Relaxed structures from a DFT study of the etch step (*Si)SiF3 + HCl(g) → *SiH + SiClF3(g) (HCl breaking the last Si-Si back bond; once the site has reacted with 2 HF) on Si(111), with one H on each top Si atom

They can include metastable forms and reference structures, such as a clean host or a free molecule. Learned potentials proposed many of the starting structures, and made any amorphous part.

A slab (ClF3H20Si54), relaxed in r2SCAN+rVV10 with the first 27 atoms held:
78
Lattice="11.531 0 0 -5.7655 9.9861 0 0 0 27.5" pbc="T T F"
H 1.922 1.11 6
H 5.765 1.11 6
H 9.609 1.11 6
H 0 4.438 6
H 3.844 4.438 6
H 7.687 4.438 6
H -1.922 7.767 6
H 1.922 7.767 6
H 5.766 7.767 6
Si 1.922 1.11 7.496
Si 5.765 1.11 7.496
Si 9.609 1.11 7.496
Si 0 4.438 7.496
Si 3.844 4.438 7.496
Si 7.687 4.438 7.496
Si -1.922 7.767 7.496
Si 1.922 7.767 7.496
Si 5.766 7.767 7.496
Si 0 0 8.28
Si 3.844 0 8.28
Si 7.687 0 8.28
Si -1.922 3.329 8.28
Si 1.922 3.329 8.28
Si 5.766 3.329 8.28
Si -3.844 6.657 8.28
Si 0 6.657 8.28
Si 3.844 6.657 8.28
Si 1.918 3.335 10.642
Si 5.772 3.334 10.65
Si 9.607 3.314 10.623
Si -3.83 6.664 10.611
Si -0.034 6.68 10.593
Si 3.843 6.651 10.627
Si 1.927 9.977 10.629
Si 5.77 9.974 10.626
Si 3.847 0.06 10.673
Si 1.874 5.574 11.339
Si -0.001 2.206 11.406
Si 7.689 2.205 11.426
Si -1.92 5.534 11.386
Si 5.789 5.559 11.401
Si -3.829 8.875 11.405
Si -0.003 8.88 11.408
Si 3.85 8.863 11.415
Si 3.846 2.297 11.557
Si -0.001 2.163 13.749
Si -1.895 5.495 13.721
Si 1.825 5.517 13.654
Si 5.909 5.546 13.74
Si -3.833 8.785 13.744
Si 0.042 8.762 13.749
Si 7.692 2.167 13.779
Si 3.863 8.82 13.766
H 3.017 4.689 13.911
Si 3.849 2.075 13.989
H 4.719 4.786 14.187
Si 1.858 0.972 14.548
Si 9.616 1.051 14.528
Si -0.01 4.379 14.507
Si 7.766 4.389 14.534
Si -1.9 7.695 14.519
Si 1.966 7.672 14.523
Si 5.783 7.722 14.547
Si 5.833 0.95 14.561
H 1.706 0.918 16.028
H 9.628 1.066 16.022
Si 3.973 3.312 15.988
H -0.005 4.425 15.999
H 7.853 4.45 16.019
H -1.9 7.688 16.011
H 1.946 7.654 16.015
H 5.804 7.74 16.04
H 5.918 0.907 16.054
F 2.996 4.513 16.327
F 5.415 3.801 16.426
F 3.623 2.228 17.109
H 3.174 0.505 18.044
Cl -2.949 9.332 18.464

A slab (ClF3H20Si54), relaxed in r2SCAN+rVV10 with the first 27 atoms held:
78
Lattice="11.531 0 0 -5.7655 9.9861 0 0 0 27.5" pbc="T T F"
H 1.922 1.11 6
H 5.765 1.11 6
H 9.609 1.11 6
H 0 4.438 6
H 3.844 4.438 6
H 7.687 4.438 6
H -1.922 7.767 6
H 1.922 7.767 6
H 5.766 7.767 6
Si 1.922 1.11 7.496
Si 5.765 1.11 7.496
Si 9.609 1.11 7.496
Si 0 4.438 7.496
Si 3.844 4.438 7.496
Si 7.687 4.438 7.496
Si -1.922 7.767 7.496
Si 1.922 7.767 7.496
Si 5.766 7.767 7.496
Si 0 0 8.28
Si 3.844 0 8.28
Si 7.687 0 8.28
Si -1.922 3.329 8.28
Si 1.922 3.329 8.28
Si 5.766 3.329 8.28
Si -3.844 6.657 8.28
Si 0 6.657 8.28
Si 3.844 6.657 8.28
Si 1.916 3.334 10.65
Si 5.771 3.337 10.642
Si 9.612 3.313 10.622
Si -3.807 6.681 10.593
Si -0.012 6.664 10.611
Si 3.846 6.651 10.627
Si 1.919 9.974 10.627
Si 5.761 9.978 10.629
Si 3.843 0.061 10.673
Si 5.817 5.576 11.343
Si 0 2.206 11.425
Si 7.69 2.206 11.405
Si -1.92 5.533 11.384
Si 1.902 5.559 11.401
Si -3.838 8.882 11.405
Si -0.012 8.874 11.406
Si 3.84 8.863 11.417
Si 3.843 2.299 11.556
Si 7.69 2.162 13.748
Si -1.943 5.493 13.719
Si 1.785 5.547 13.74
Si 5.867 5.513 13.659
Si -3.885 8.759 13.745
Si -0.009 8.785 13.746
Si -0.003 2.169 13.777
Si 3.828 8.82 13.767
H 4.678 4.681 13.918
Si 3.836 2.072 13.986
H 2.979 4.792 14.184
Si 5.831 0.973 14.544
Si 9.606 1.052 14.527
Si -0.071 4.39 14.534
Si 7.706 4.377 14.508
Si -1.942 7.693 14.515
Si 1.907 7.724 14.547
Si 5.725 7.671 14.527
Si 1.854 0.947 14.558
H 1.768 0.905 16.05
H 5.98 0.926 16.026
H 9.595 1.069 16.021
Si 3.727 3.293 15.994
H 7.705 4.422 15.999
H -0.154 4.453 16.019
H -1.947 7.682 16.006
H 1.888 7.738 16.04
H 5.756 7.662 16.019
F 4.758 4.445 16.342
F 2.308 3.847 16.432
F 4.023 2.185 17.11
H 4.507 0.434 17.988
Cl -0.889 9.266 18.416

A slab (H20Si53), relaxed in r2SCAN+rVV10 with the first 27 atoms held:
73
Lattice="11.531 0 0 -5.7655 9.9861 0 0 0 27.5" pbc="T T F"
H 1.922 1.11 6
H 5.766 1.11 6
H 9.609 1.11 6
H 0 4.438 6
H 3.844 4.438 6
H 7.687 4.438 6
H -1.922 7.767 6
H 1.922 7.767 6
H 5.766 7.767 6
Si 1.922 1.11 7.496
Si 5.766 1.11 7.496
Si 9.609 1.11 7.496
Si 0 4.438 7.496
Si 3.844 4.438 7.496
Si 7.687 4.438 7.496
Si -1.922 7.767 7.496
Si 1.922 7.767 7.496
Si 5.766 7.767 7.496
Si 0 0 8.28
Si 3.844 0 8.28
Si 7.687 0 8.28
Si -1.922 3.329 8.28
Si 1.922 3.329 8.28
Si 5.766 3.329 8.28
Si -3.844 6.658 8.28
Si 0 6.658 8.28
Si 3.844 6.658 8.28
Si 0 0.001 10.629
Si 3.846 0.007 10.627
Si 7.689 -0.001 10.629
Si 1.921 3.33 10.635
Si 5.769 3.332 10.635
Si 9.609 3.326 10.629
Si -3.844 6.66 10.623
Si -0.003 6.657 10.622
Si 3.842 6.658 10.634
Si 0.001 2.218 11.418
Si 3.847 2.225 11.427
Si 7.688 2.217 11.418
Si -1.924 5.547 11.408
Si 1.916 5.55 11.417
Si 5.769 5.552 11.419
Si -3.84 8.879 11.407
Si 0.001 8.875 11.408
Si 3.845 8.876 11.417
Si 3.856 2.085 13.776
Si 0.001 2.218 13.769
Si 7.687 2.213 13.769
Si -1.931 5.545 13.756
Si 1.806 5.601 13.762
Si 5.877 5.617 13.765
Si -3.836 8.88 13.754
Si 0.008 8.859 13.754
Si 3.848 8.873 13.768
H 2.963 4.89 14.327
H 4.697 4.961 14.348
H 3.882 3.414 14.412
Si 1.905 1.08 14.539
Si 5.795 1.058 14.536
Si 9.611 1.106 14.527
Si -0.046 4.435 14.536
Si 7.717 4.43 14.538
Si -1.92 7.763 14.522
Si 1.916 7.786 14.537
Si 5.791 7.805 14.537
H 5.793 1.049 16.031
H 1.905 1.064 16.034
H 9.611 1.107 16.023
H -0.049 4.443 16.031
H 7.727 4.44 16.033
H -1.919 7.763 16.018
H 1.902 7.795 16.032
H 5.801 7.808 16.032
